Relaxed point defects in Zn4Ta2O9 (P-3c1)

Each is one defect in a periodic cell, named by the atoms that it adds and removes. Nearby atoms may have rearranged, and its site needn't be the most stable one. Unless it was free, the lattice is the bulk crystal's, which may come from another functional.

Ti in place of one Zn atom (O72Ta16TiZn31, atomic moments summing to 1.7 μB), loosely relaxed in r2SCAN:
120
Lattice="10.3434 0 0 5.1717 8.9576 0 0 0 14.153" pbc="T T T"
Zn 5.179 2.982 0.221
Zn 10.349 2.986 0.229
Zn 7.766 7.456 0.24
Zn 12.944 7.473 0.223
O 11.235 4.582 1.147
O 3.473 0.097 1.189
O 8.634 0.11 1.209
O 0.956 1.418 1.153
O 6.126 1.433 1.183
O 3.372 2.933 1.173
O 8.539 2.944 1.192
O 6.068 4.575 1.181
O 3.542 5.912 1.169
O 8.723 5.913 1.227
O 5.944 7.419 1.199
O 11.129 7.427 1.17
Ta 0.02 0.007 1.991
Ta 2.599 4.475 1.97
Ta 7.76 4.463 2.001
Ta 10.367 8.953 1.99
Zn 2.617 1.458 2.754
Zn 7.776 1.469 2.818
Zn 5.174 5.983 2.812
Zn 10.323 5.979 2.752
O 4.457 1.289 3.528
O 9.644 1.326 3.539
O 1.839 3.154 3.468
O 7.033 3.187 3.533
O 4.065 4.488 3.516
O 12.154 5.727 3.506
O 7.025 5.753 3.542
O 9.606 7.681 3.527
O 14.762 7.693 3.543
O 6.655 8.945 3.521
O 11.839 8.933 3.536
O 9.276 4.467 3.576
Zn 5.165 3.004 4.268
Zn 12.916 7.404 4.296
Zn 7.76 7.466 4.279
Ti 10.393 3.025 4.521
Ta 12.85 4.41 5.032
Ta 5.171 0.005 5.071
Ta 10.323 0.005 5.069
Ta 7.754 4.473 5.078
O 13.628 6.016 5.841
O 5.938 1.535 5.887
O 11.157 1.552 5.854
O 3.506 3.032 5.859
O 8.704 3.033 5.906
O 6.027 4.367 5.863
O 8.497 6.01 5.897
O 6.097 7.528 5.875
O 11.274 7.529 5.883
O 8.627 8.846 5.866
O 13.805 8.889 5.896
O 11.132 4.384 5.967
Zn 5.107 5.966 6.771
Zn 2.595 1.483 6.852
Zn 7.746 1.489 6.873
Zn 10.317 6.005 6.868
Zn 5.165 2.985 7.283
Zn 12.916 7.444 7.284
Zn 7.727 7.455 7.299
Zn 10.335 3.018 7.47
O 4.294 4.582 8.229
O 4.391 7.423 8.249
O 1.7 0.097 8.25
O 6.881 0.088 8.263
O 4.229 1.435 8.255
O 9.398 1.438 8.288
O 1.825 2.932 8.295
O 6.985 2.948 8.259
O 9.452 4.61 8.322
O 6.783 5.912 8.269
O 11.973 5.911 8.279
O 9.553 7.435 8.258
Ta 5.167 0 9.066
Ta 2.598 4.493 9.065
Ta 7.716 4.484 9.087
Ta 5.169 8.938 9.069
Zn 2.583 1.498 9.884
Zn 7.761 1.49 9.9
Zn 5.174 5.976 9.851
Zn 10.334 5.96 9.889
O 3.692 0.005 10.61
O 5.913 1.28 10.607
O 11.08 1.279 10.61
O 3.337 3.202 10.607
O 8.492 3.198 10.621
O 6.272 4.482 10.62
O 11.455 4.474 10.614
O 3.333 5.76 10.597
O 8.483 5.767 10.631
O 5.91 7.674 10.604
O 11.074 7.672 10.609
O 14.035 8.948 10.616
Zn 10.343 2.985 11.345
Zn 12.923 7.458 11.345
Zn 5.175 2.981 11.358
Zn 7.756 7.475 11.354
Ta 2.592 4.472 12.147
Ta 10.344 0.003 12.153
Ta 7.764 4.484 12.166
Ta 10.35 8.951 12.151
O 4.406 1.531 12.948
O 12.172 6.023 12.932
O 6.894 8.844 12.941
O 9.576 1.534 12.961
O 6.816 3.044 12.959
O 11.991 3.043 12.951
O 4.305 4.375 12.955
O 9.475 4.378 12.966
O 6.994 6.01 12.987
O 9.408 7.523 12.968
O 14.579 7.531 12.969
O 12.063 8.859 12.954
Zn 2.592 1.488 13.897
Zn 7.761 1.495 13.927
Zn 5.172 5.971 13.915
Zn 10.36 5.97 13.906

Ti in place of one Zn atom (O72Ta16TiZn31, charge +1, atomic moments summing to 0.9 μB), loosely relaxed in r2SCAN:
120
Lattice="10.3434 0 0 5.1717 8.9576 0 0 0 14.153" pbc="T T T"
Zn 5.156 2.983 0.232
Zn 10.342 2.981 0.221
Zn 7.762 7.456 0.218
Zn 12.921 7.473 0.207
O 3.449 0.092 1.181
O 8.62 0.096 1.198
O 0.937 1.421 1.179
O 6.105 1.433 1.185
O 3.331 2.937 1.238
O 8.514 2.934 1.168
O 6.028 4.584 1.209
O 11.199 4.579 1.196
O 3.515 5.903 1.173
O 8.702 5.902 1.216
O 5.933 7.412 1.174
O 11.11 7.419 1.181
Ta 7.75 4.454 1.981
Ta 12.911 4.505 1.986
Ta 5.172 8.942 1.974
Ta 10.335 8.949 1.983
Zn 2.582 1.498 2.75
Zn 7.744 1.492 2.749
Zn 5.173 5.957 2.781
Zn 10.329 5.961 2.787
O 1.463 0.009 3.526
O 6.643 0.012 3.528
O 4.409 1.268 3.532
O 9.602 1.312 3.53
O 7.003 3.202 3.528
O 9.247 4.43 3.549
O 4.034 4.457 3.543
O 7.031 5.76 3.547
O 12.194 5.755 3.534
O 4.43 7.663 3.532
O 9.607 7.666 3.535
O 12.085 3.171 3.579
Zn 5.167 2.956 4.266
Zn 7.76 7.492 4.268
Zn 12.912 7.481 4.255
Ti 10.354 2.952 4.471
Ta 5.169 0 5.076
Ta 2.62 4.512 5.089
Ta 7.729 4.514 5.062
Ta 5.166 8.936 5.062
O 8.764 3.042 5.796
O 11.21 4.368 5.841
O 5.943 1.541 5.869
O 11.101 1.559 5.87
O 3.525 3.05 5.879
O 6.046 4.376 5.894
O 8.528 6.01 5.882
O 13.705 6.026 5.908
O 6.115 7.525 5.878
O 11.295 7.522 5.868
O 8.625 8.86 5.88
O 13.801 8.87 5.866
Zn 7.755 1.493 6.844
Zn 10.344 5.979 6.847
Zn 2.59 1.497 6.857
Zn 5.182 5.981 6.876
Zn 5.169 2.983 7.314
Zn 7.759 7.473 7.307
Zn 12.923 7.47 7.317
Zn 10.358 2.987 7.444
O 7.01 2.951 8.227
O 11.982 5.899 8.249
O 1.706 0.11 8.252
O 6.885 0.103 8.262
O 4.229 1.434 8.259
O 9.393 1.426 8.25
O 1.834 2.947 8.272
O 4.307 4.581 8.268
O 9.466 4.587 8.251
O 6.816 5.92 8.26
O 4.398 7.424 8.262
O 9.576 7.425 8.26
Ta 5.172 0.001 9.067
Ta 2.6 4.493 9.077
Ta 7.749 4.484 9.064
Ta 5.172 8.952 9.068
Zn 2.586 1.496 9.892
Zn 7.756 1.49 9.885
Zn 5.172 5.973 9.902
Zn 10.342 5.973 9.892
O 3.693 0.002 10.61
O 8.866 -0.001 10.608
O 5.909 1.283 10.61
O 11.077 1.284 10.605
O 3.327 3.199 10.619
O 8.498 3.198 10.602
O 6.28 4.476 10.602
O 11.451 4.478 10.613
O 8.493 5.76 10.608
O 13.667 5.761 10.614
O 5.913 7.678 10.604
O 11.083 7.677 10.609
Zn 10.341 2.986 11.346
Zn 7.757 7.466 11.347
Zn 12.926 7.467 11.346
Zn 5.173 2.985 11.352
Ta 5.166 0.003 12.154
Ta 10.338 0.004 12.152
Ta 7.762 4.475 12.153
Ta 12.924 4.472 12.163
O 6.883 8.851 12.95
O 4.399 1.533 12.969
O 9.573 1.534 12.959
O 6.806 3.049 12.953
O 11.984 3.044 12.971
O 4.294 4.37 12.974
O 9.471 4.376 12.96
O 6.992 6.008 12.963
O 12.159 6.01 12.959
O 9.398 7.523 12.957
O 14.568 7.525 12.955
O 12.055 8.856 12.953
Zn 2.581 1.484 13.906
Zn 7.75 1.492 13.892
Zn 5.172 5.971 13.891
Zn 10.343 5.974 13.908

Ti in place of one Zn atom (O72Ta16TiZn31, charge -2), loosely relaxed in r2SCAN:
120
Lattice="10.3434 0 0 5.1717 8.9576 0 0 0 14.153" pbc="T T T"
Zn 5.144 3.03 0.248
Zn 10.317 2.967 0.276
Zn 7.692 7.473 0.259
Zn 12.925 7.477 0.256
O 8.461 2.97 1.094
O 11.21 4.587 1.138
O 3.44 0.1 1.163
O 8.556 0.12 1.215
O 0.948 1.436 1.184
O 6.057 1.445 1.152
O 3.327 2.941 1.22
O 6.036 4.604 1.177
O 3.484 5.89 1.189
O 8.696 5.962 1.153
O 11.091 7.438 1.181
O 5.89 7.451 1.185
Ta 5.129 0.014 1.989
Ta 7.78 4.514 2.006
Ta 12.881 4.484 2.011
Ta 10.291 0.031 2.078
Zn 7.685 1.487 2.661
Zn 2.585 1.557 2.818
Zn 5.17 5.937 2.796
Zn 10.352 6.027 2.772
O 9.55 1.497 3.43
O 9.365 4.42 3.369
O 1.51 0.06 3.527
O 4.444 1.317 3.531
O 7.049 3.168 3.485
O 4.036 4.436 3.539
O 7.01 5.766 3.5
O 12.186 5.784 3.525
O 4.43 7.612 3.508
O 9.552 7.696 3.524
O 11.807 8.944 3.503
O 12.101 3.213 3.587
Zn 5.243 3.021 4.336
Zn 7.682 7.454 4.327
Zn 12.953 7.477 4.276
Ti 10.166 2.939 4.608
Ta 10.317 0.156 4.951
Ta 7.946 4.418 4.958
Ta 2.587 4.458 5.072
Ta 10.349 8.942 5.063
O 6.089 4.275 5.849
O 8.594 5.991 5.817
O 6.196 7.603 5.849
O 13.794 8.833 5.818
O 5.946 1.5 5.877
O 3.511 3.057 5.925
O 11.195 4.387 5.859
O 13.728 5.991 5.874
O 11.298 7.509 5.863
O 8.665 8.884 5.904
O 11.161 1.62 6.023
O 8.732 2.891 6.03
Zn 5.304 5.97 6.585
Zn 10.343 5.973 6.842
Zn 7.734 1.417 6.869
Zn 2.604 1.493 6.873
Zn 7.735 7.488 7.247
Zn 5.223 3.029 7.272
Zn 12.985 7.44 7.254
Zn 10.336 2.915 7.479
O 6.881 0.052 8.245
O 6.824 5.903 8.213
O 11.996 5.913 8.246
O 1.738 0.105 8.324
O 4.263 1.453 8.26
O 6.993 2.921 8.322
O 4.307 4.578 8.284
O 9.497 4.58 8.293
O 4.422 7.4 8.255
O 9.555 7.427 8.255
O 9.368 1.389 8.381
O 1.824 2.945 8.353
Ta 7.75 4.487 9.049
Ta 2.607 4.508 9.082
Ta 5.193 8.903 9.092
Ta 10.343 8.955 9.051
Zn 5.167 5.962 9.776
Zn 2.57 1.508 9.894
Zn 7.78 1.496 9.888
Zn 10.339 5.97 9.875
O 3.688 0.012 10.602
O 5.919 1.274 10.603
O 11.075 1.27 10.649
O 3.335 3.204 10.642
O 8.506 3.21 10.62
O 6.276 4.494 10.587
O 11.45 4.491 10.626
O 3.328 5.765 10.618
O 8.484 5.771 10.6
O 5.898 7.651 10.627
O 11.073 7.674 10.602
O 14.029 8.932 10.645
Zn 5.185 2.989 11.34
Zn 10.347 2.988 11.362
Zn 7.754 7.473 11.37
Zn 12.905 7.459 11.374
Ta 5.149 0.021 12.148
Ta 7.751 4.489 12.142
Ta 12.925 4.484 12.168
Ta 15.493 8.952 12.177
O 6.769 3.05 12.905
O 9.46 4.385 12.943
O 6.979 6.019 12.941
O 12.148 6.032 12.948
O 9.392 7.529 12.928
O 6.883 8.84 12.944
O 12.038 8.869 12.947
O 4.367 1.539 12.957
O 9.563 1.536 12.966
O 11.972 3.053 12.954
O 4.283 4.395 12.987
O 14.551 7.522 12.988
Zn 2.54 1.491 13.946
Zn 7.733 1.511 13.893
Zn 10.319 5.984 13.91
Zn 5.174 5.989 13.962

Ti in place of one Zn atom (O72Ta16TiZn31, charge -1, atomic moments summing to 0.9 μB), loosely relaxed in r2SCAN:
120
Lattice="10.3434 0 0 5.1717 8.9576 0 0 0 14.153" pbc="T T T"
Zn 12.919 7.451 0.231
Zn 10.346 2.949 0.261
Zn 5.158 2.981 0.258
Zn 7.73 7.431 0.252
O 0.956 1.386 1.134
O 8.493 2.945 1.134
O 3.458 0.063 1.169
O 8.579 0.076 1.155
O 6.089 1.41 1.191
O 3.341 2.922 1.226
O 11.2 4.549 1.212
O 6.042 4.572 1.226
O 3.492 5.872 1.176
O 8.709 5.893 1.22
O 5.918 7.4 1.159
O 11.103 7.396 1.192
Ta 7.766 4.45 2.015
Ta 12.911 4.473 2.023
Ta 10.324 8.916 2.003
Ta 15.464 8.942 1.998
Zn 2.592 1.497 2.732
Zn 7.684 1.482 2.731
Zn 5.199 5.941 2.818
Zn 10.302 5.935 2.884
O 9.561 1.399 3.344
O 1.478 0.047 3.486
O 4.433 1.271 3.525
O 6.996 3.187 3.53
O 4.052 4.467 3.543
O 12.173 5.752 3.55
O 4.445 7.631 3.487
O 11.82 8.919 3.525
O 1.822 3.157 3.592
O 9.255 4.384 3.57
O 7.056 5.759 3.552
O 9.564 7.664 3.552
Zn 5.164 2.98 4.283
Zn 7.679 7.512 4.343
Zn 12.986 7.462 4.283
Ti 10.377 2.783 4.592
Ta 10.316 0.184 4.962
Ta 5.194 0.001 5.072
Ta 7.777 4.496 5.072
Ta 12.918 4.472 5.092
O 13.775 8.901 5.813
O 5.938 1.554 5.87
O 8.701 3.021 5.882
O 3.561 3.082 5.914
O 6.062 4.409 5.887
O 11.216 4.397 5.939
O 8.557 5.989 5.911
O 13.7 6.026 5.871
O 11.284 7.523 5.898
O 6.212 7.623 5.872
O 8.674 8.889 5.899
O 11.204 1.645 6.065
Zn 5.224 6.096 6.715
Zn 7.758 1.484 6.837
Zn 2.645 1.498 6.89
Zn 10.342 5.986 6.881
Zn 5.192 3.04 7.298
Zn 7.725 7.513 7.279
Zn 12.943 7.48 7.257
Zn 10.405 2.98 7.48
O 4.411 7.437 8.226
O 1.738 0.125 8.34
O 6.885 0.096 8.262
O 9.38 1.439 8.309
O 4.264 1.461 8.271
O 7 2.957 8.258
O 4.323 4.615 8.285
O 9.49 4.579 8.309
O 6.828 5.924 8.277
O 11.996 5.932 8.28
O 9.554 7.44 8.273
O 1.869 2.963 8.369
Ta 5.174 0.007 9.071
Ta 2.624 4.534 9.105
Ta 7.749 4.491 9.08
Ta 5.176 8.947 9.069
Zn 5.183 5.969 9.832
Zn 2.576 1.515 9.904
Zn 7.761 1.493 9.88
Zn 10.342 5.97 9.902
O 3.693 0.012 10.62
O 5.917 1.28 10.618
O 11.07 1.285 10.632
O 8.499 3.195 10.622
O 6.283 4.48 10.614
O 11.46 4.494 10.643
O 3.342 5.769 10.642
O 8.494 5.765 10.632
O 5.902 7.665 10.602
O 11.08 7.673 10.613
O 14.035 8.947 10.611
O 3.344 3.208 10.654
Zn 5.184 2.981 11.365
Zn 10.345 2.991 11.359
Zn 7.751 7.469 11.351
Zn 12.922 7.468 11.366
Ta 2.591 4.47 12.183
Ta 7.761 4.47 12.163
Ta 10.322 8.95 12.158
Ta 15.505 8.95 12.151
O 6.794 3.036 12.949
O 14.559 7.513 12.946
O 6.89 8.821 12.923
O 12.046 8.851 12.943
O 4.387 1.522 12.975
O 9.568 1.524 12.957
O 11.986 3.04 12.974
O 4.299 4.374 13.003
O 9.471 4.368 12.968
O 6.987 5.991 12.977
O 12.153 6.008 12.974
O 9.399 7.508 12.964
Zn 2.561 1.457 13.921
Zn 7.748 1.478 13.902
Zn 5.167 5.978 13.946
Zn 10.339 5.957 13.953

Ti in place of one Zn atom (O162Ta36TiZn71, charge +2), relaxed in r2SCAN:
270
Lattice="-15.5151 0 0 -7.7575 -13.4365 0 -7.7575 4.4788 14.153" pbc="T T T"
Zn -12.943 -10.466 0.191
Zn -18.106 -10.445 0.226
Zn -7.758 -10.45 0.206
Zn -15.515 -5.971 0.217
Zn -10.344 -5.978 0.227
Zn -5.179 -5.951 0.192
Zn -12.908 -1.496 0.192
Zn -7.757 -1.493 0.209
Zn -2.579 -1.489 0.227
O -22.322 -11.997 1.191
O -17.162 -11.998 1.184
O -11.983 -11.998 1.181
O -19.94 -10.493 1.238
O -14.745 -10.489 1.18
O -9.574 -10.499 1.19
O -12.051 -8.865 1.164
O -6.893 -8.852 1.191
O -17.241 -8.849 1.209
O -19.754 -7.524 1.164
O -14.566 -7.525 1.184
O -9.386 -7.543 1.24
O -17.336 -6.016 1.184
O -12.159 -6.026 1.209
O -6.986 -6.017 1.182
O -14.644 -4.372 1.185
O -9.473 -4.384 1.184
O -4.298 -4.378 1.182
O -17.145 -3.037 1.209
O -11.988 -3.045 1.181
O -6.813 -3.045 1.177
O -14.741 -1.524 1.163
O -9.575 -1.534 1.177
O -4.396 -1.531 1.183
O -12.062 0.102 1.182
O -6.885 0.102 1.177
O -1.703 0.124 1.239
Ta -15.509 -8.957 1.988
Ta -10.376 -8.982 1.972
Ta -20.692 -8.917 1.972
Ta -18.104 -4.483 1.989
Ta -12.932 -4.473 1.989
Ta -7.757 -4.476 1.983
Ta -15.477 -0.014 1.972
Ta -10.341 -0.001 1.983
Ta -5.174 0 1.982
Zn -20.677 -11.945 2.743
Zn -10.349 -11.949 2.742
Zn -7.759 -7.456 2.742
Zn -15.516 -11.946 2.79
Zn -18.083 -7.477 2.793
Zn -12.926 -7.442 2.793
Zn -15.536 -2.994 2.793
Zn -10.34 -2.984 2.789
Zn -5.173 -2.984 2.789
O -18.857 -12.151 3.528
O -13.669 -12.158 3.524
O -16.239 -10.236 3.533
O -11.07 -10.226 3.532
O -19.252 -8.998 3.546
O -14.015 -8.944 3.532
O -21.421 -7.693 3.532
O -16.251 -7.679 3.54
O -11.024 -7.694 3.546
O -18.84 -5.783 3.532
O -13.668 -5.754 3.54
O -8.492 -5.777 3.528
O -16.626 -4.48 3.54
O -11.459 -4.466 3.534
O -6.28 -4.477 3.525
O -18.847 -3.211 3.533
O -13.69 -3.186 3.532
O -8.495 -3.207 3.529
O -11.08 -1.279 3.525
O -5.903 -1.275 3.529
O -16.268 -1.221 3.546
O -14.053 0.005 3.532
O -8.873 0.004 3.53
O -3.68 0.014 3.527
O -23.97 -12 3.574
O -21.581 -10.28 3.574
O -8.751 -9.071 3.574
Zn -18.072 -10.478 4.272
Zn -12.942 -10.463 4.255
Zn -20.692 -5.953 4.255
Zn -15.515 -5.971 4.27
Zn -10.333 -5.932 4.272
Zn -18.14 -1.503 4.272
Zn -12.911 -1.497 4.255
Zn -7.757 -1.493 4.25
Ti -23.272 -10.45 4.438
Ta -15.513 -8.953 5.082
Ta -20.635 -8.926 5.081
Ta -10.395 -8.928 5.08
Ta -18.098 -4.482 5.083
Ta -12.933 -4.479 5.082
Ta -7.748 -4.486 5.074
Ta -15.514 -0.059 5.081
Ta -10.353 -0.003 5.073
Ta -5.17 0.011 5.073
O -24.839 -10.382 5.792
O -22.43 -9.127 5.793
O -14.789 1.595 5.793
O -19.764 -10.392 5.872
O -14.564 -10.389 5.875
O -17.234 -9.06 5.876
O -12.055 -9.05 5.913
O -19.911 -7.428 5.914
O -14.744 -7.424 5.89
O -9.561 -7.441 5.872
O -22.32 -5.933 5.863
O -17.159 -5.912 5.889
O -11.979 -5.916 5.875
O -19.817 -4.586 5.876
O -14.642 -4.577 5.89
O -9.467 -4.589 5.871
O -17.331 -2.937 5.875
O -12.164 -2.938 5.876
O -6.986 -2.949 5.872
O -19.736 -1.425 5.87
O -14.578 -1.436 5.913
O -9.403 -1.432 5.872
O -17.219 -0.081 5.873
O -12.078 -0.097 5.863
O -6.881 -0.097 5.872
O -9.584 1.537 5.871
O -4.389 1.552 5.862
Zn -20.688 -2.981 6.839
Zn -10.338 -2.986 6.839
Zn -7.76 1.49 6.839
Zn -23.275 -7.452 6.856
Zn -18.073 -7.462 6.877
Zn -12.944 -7.442 6.877
Zn -15.527 -3.01 6.877
Zn -18.11 1.484 6.854
Zn -12.916 1.49 6.855
Zn -18.083 -10.458 7.307
Zn -12.949 -10.461 7.315
Zn -15.514 -5.971 7.31
Zn -10.345 -5.953 7.306
Zn -20.687 -5.949 7.315
Zn -18.116 -1.503 7.306
Zn -12.909 -1.504 7.315
Zn -7.757 -1.492 7.288
Zn -23.273 -10.451 7.46
O -26.608 -10.481 8.218
O -21.443 -10.493 8.243
O -24.15 -8.845 8.244
O -21.631 -7.546 8.22
O -13.821 0.113 8.218
O -8.627 0.103 8.25
O -16.468 1.423 8.245
O -16.274 -10.492 8.259
O -18.964 -8.866 8.255
O -13.796 -8.856 8.273
O -16.457 -7.524 8.274
O -11.283 -7.511 8.255
O -24.042 -6.013 8.258
O -18.873 -6.018 8.274
O -13.699 -6.01 8.274
O -21.564 -4.375 8.259
O -16.389 -4.379 8.273
O -11.22 -4.369 8.259
O -19.05 -3.053 8.26
O -13.876 -3.04 8.273
O -8.704 -3.043 8.25
O -21.456 -1.536 8.25
O -16.297 -1.537 8.255
O -11.108 -1.531 8.259
O -18.973 0.101 8.258
O -11.287 1.435 8.259
O -6.115 1.429 8.259
Ta -15.511 -8.961 9.072
Ta -25.873 -8.949 9.061
Ta -20.672 -8.949 9.061
Ta -23.278 -4.474 9.061
Ta -18.106 -4.479 9.072
Ta -12.927 -4.473 9.072
Ta -20.688 -0.007 9.062
Ta -15.514 -0.016 9.061
Ta -10.336 0.003 9.062
Zn -23.275 -7.459 9.89
Zn -18.09 -7.461 9.898
Zn -12.937 -7.456 9.897
Zn -20.691 -2.986 9.876
Zn -15.518 -2.996 9.898
Zn -10.342 -2.98 9.875
Zn -18.104 1.49 9.89
Zn -12.924 1.493 9.891
Zn -7.753 1.491 9.876
O -27.336 -8.96 10.594
O -22.165 -8.96 10.592
O -16.994 -8.961 10.617
O -25.122 -7.677 10.602
O -19.95 -7.676 10.594
O -14.778 -7.678 10.619
O -22.533 -5.76 10.604
O -17.361 -5.755 10.619
O -12.186 -5.757 10.617
O -24.752 -4.476 10.605
O -19.579 -4.474 10.615
O -14.405 -4.48 10.619
O -22.536 -3.198 10.604
O -17.364 -3.195 10.617
O -12.186 -3.2 10.615
O -19.949 -1.281 10.606
O -14.774 -1.278 10.595
O -9.604 -1.277 10.604
O -22.163 -0.001 10.604
O -16.991 -0.002 10.603
O -11.823 0.001 10.604
O -19.946 1.282 10.604
O -14.777 1.282 10.592
O -9.601 1.281 10.606
O -17.36 3.2 10.592
O -12.189 3.202 10.603
O -7.022 3.197 10.616
Zn -25.853 -5.968 11.337
Zn -20.689 -5.97 11.327
Zn -15.515 -5.971 11.334
Zn -23.273 -1.492 11.328
Zn -18.105 -1.489 11.338
Zn -12.927 -1.492 11.328
Zn -20.687 2.984 11.327
Zn -15.515 2.986 11.33
Zn -10.343 2.981 11.338
Ta -25.853 -8.956 12.147
Ta -20.689 -8.963 12.147
Ta -23.271 -4.48 12.148
Ta -20.686 0.003 12.148
Ta -15.518 0.005 12.147
Ta -10.346 0 12.148
Ta -15.517 -8.96 12.157
Ta -18.103 -4.475 12.157
Ta -12.925 -4.478 12.157
O -24.143 -9.06 12.949
O -21.461 -7.427 12.944
O -13.802 -0.094 12.944
O -16.284 1.537 12.95
O -19.039 3.043 12.943
O -13.876 3.044 12.949
O -29.315 -9.059 12.956
O -18.976 -9.06 12.957
O -26.624 -7.424 12.958
O -16.284 -7.427 12.97
O -24.221 -5.907 12.957
O -19.046 -5.912 12.956
O -13.87 -5.908 12.971
O -26.733 -4.583 12.979
O -21.557 -4.581 12.952
O -16.392 -4.577 12.97
O -24.035 -2.945 12.956
O -18.865 -2.944 12.98
O -13.698 -2.943 12.956
O -21.634 -1.426 12.956
O -16.459 -1.429 12.958
O -11.29 -1.434 12.953
O -24.149 -0.107 12.955
O -18.975 -0.106 12.957
O -21.456 1.537 12.953
O -11.106 1.536 12.958
O -8.703 3.051 12.98
Zn -28.436 -7.468 13.895
Zn -23.282 -7.463 13.909
Zn -18.108 -7.468 13.894
Zn -25.841 -2.978 13.898
Zn -20.701 -2.974 13.898
Zn -15.515 -2.977 13.894
Zn -23.275 1.475 13.898
Zn -18.098 1.485 13.91
Zn -12.923 1.5 13.91

Te in place of one Ta atom (O72Ta15TeZn32, charge +1), loosely relaxed in r2SCAN:
120
Lattice="10.3434 0 0 5.1717 8.9576 0 0 0 14.153" pbc="T T T"
Zn 5.173 2.985 0.238
Zn 10.335 2.981 0.218
Zn 7.758 7.475 0.217
Zn 12.938 7.458 0.217
O 3.46 0.105 1.181
O 8.671 0.096 1.247
O 0.92 1.399 1.249
O 6.137 1.421 1.192
O 3.336 2.936 1.19
O 8.524 2.943 1.183
O 6.046 4.602 1.193
O 11.207 4.572 1.19
O 3.533 5.91 1.182
O 8.698 5.924 1.188
O 11.125 7.421 1.186
O 5.925 7.462 1.247
Ta 7.771 4.484 1.988
Ta 12.919 4.486 1.988
Ta 10.344 8.943 1.987
Te 10.342 0 2.104
Zn 2.619 1.53 2.755
Zn 7.71 1.503 2.753
Zn 5.188 5.922 2.759
Zn 10.344 5.97 2.797
O 1.455 0.002 3.476
O 4.433 1.281 3.529
O 9.612 1.257 3.477
O 7.019 3.199 3.53
O 12.187 3.2 3.54
O 4.063 4.475 3.53
O 9.238 4.473 3.527
O 7.023 5.763 3.541
O 12.194 5.765 3.527
O 4.451 7.692 3.474
O 9.602 7.678 3.525
O 11.822 8.953 3.54
Zn 5.173 2.985 4.277
Zn 10.351 3.008 4.287
Zn 7.779 7.445 4.287
Zn 12.905 7.46 4.288
Ta 5.17 0.007 5.077
Ta 2.594 4.479 5.078
Ta 7.754 4.47 5.078
Ta 5.17 8.956 5.136
O 5.936 1.537 5.886
O 11.12 1.535 5.868
O 3.533 3.048 5.886
O 8.718 3.024 5.856
O 6.047 4.373 5.888
O 11.222 4.375 5.883
O 8.522 6.009 5.883
O 13.708 6.037 5.855
O 6.112 7.517 5.869
O 11.286 7.53 5.882
O 8.604 8.852 5.851
O 13.797 8.861 5.867
Zn 10.344 5.971 6.842
Zn 2.6 1.495 6.863
Zn 7.749 1.502 6.863
Zn 5.168 5.958 6.865
Zn 5.173 2.985 7.319
Zn 10.342 2.994 7.325
Zn 7.767 7.461 7.324
Zn 12.923 7.458 7.324
O 1.708 0.097 8.256
O 6.89 0.102 8.264
O 4.229 1.428 8.263
O 9.406 1.428 8.256
O 1.818 2.938 8.266
O 6.993 2.944 8.265
O 4.297 4.58 8.264
O 9.467 4.583 8.264
O 6.811 5.914 8.266
O 11.986 5.905 8.263
O 4.404 7.428 8.258
O 9.581 7.424 8.263
Ta 5.177 0.001 9.075
Ta 2.586 4.474 9.076
Ta 7.755 4.48 9.077
Ta 5.172 8.957 9.079
Zn 2.587 1.492 9.89
Zn 7.758 1.493 9.891
Zn 5.171 5.971 9.892
Zn 10.344 5.971 9.884
O 3.698 0.003 10.617
O 8.866 0 10.62
O 0.74 1.28 10.62
O 5.913 1.28 10.618
O 3.325 3.194 10.619
O 8.495 3.197 10.618
O 6.279 4.482 10.619
O 11.451 4.476 10.617
O 3.326 5.754 10.618
O 8.495 5.762 10.618
O 5.913 7.675 10.62
O 11.087 7.675 10.616
Zn 10.338 2.986 11.34
Zn 7.762 7.47 11.339
Zn 12.933 7.459 11.339
Zn 5.173 2.986 11.352
Ta 0 0 12.16
Ta 2.579 4.469 12.162
Ta 7.754 4.49 12.161
Ta 10.357 8.954 12.16
O 4.417 1.532 12.966
O 9.579 1.528 12.978
O 11.981 3.036 12.982
O 6.81 3.056 12.967
O 4.294 4.367 12.968
O 9.469 4.376 12.96
O 6.984 6.02 12.983
O 12.162 6.009 12.96
O 9.402 7.526 12.959
O 14.575 7.529 12.977
O 6.881 8.855 12.976
O 12.068 8.855 12.98
Zn 2.601 1.485 13.892
Zn 7.758 1.507 13.892
Zn 5.16 5.965 13.896
Zn 10.344 5.971 13.911
